Relaxed crystal structures

TlGdW2O8 (C2/c), relaxed in r2SCAN+U:
{"group": "C2/c", "cell": {"a": 10.746, "b": 10.578, "c": 7.546, "beta": 130.55}, "sites": [["Tl", "4e", 0, 0.2066, 0.25], ["Gd", "4e", 0, 0.773, 0.25], ["W", "8f", 0.1955, 0.4986, 0.7318], ["O", "8f", 0.0242, 0.3935, 0.9724], ["O", "8f", 0.1294, 0.0797, 0.6905], ["O", "8f", 0.1889, 0.4294, 0.441], ["O", "8f", 0.228, 0.1567, 0.1307]]}
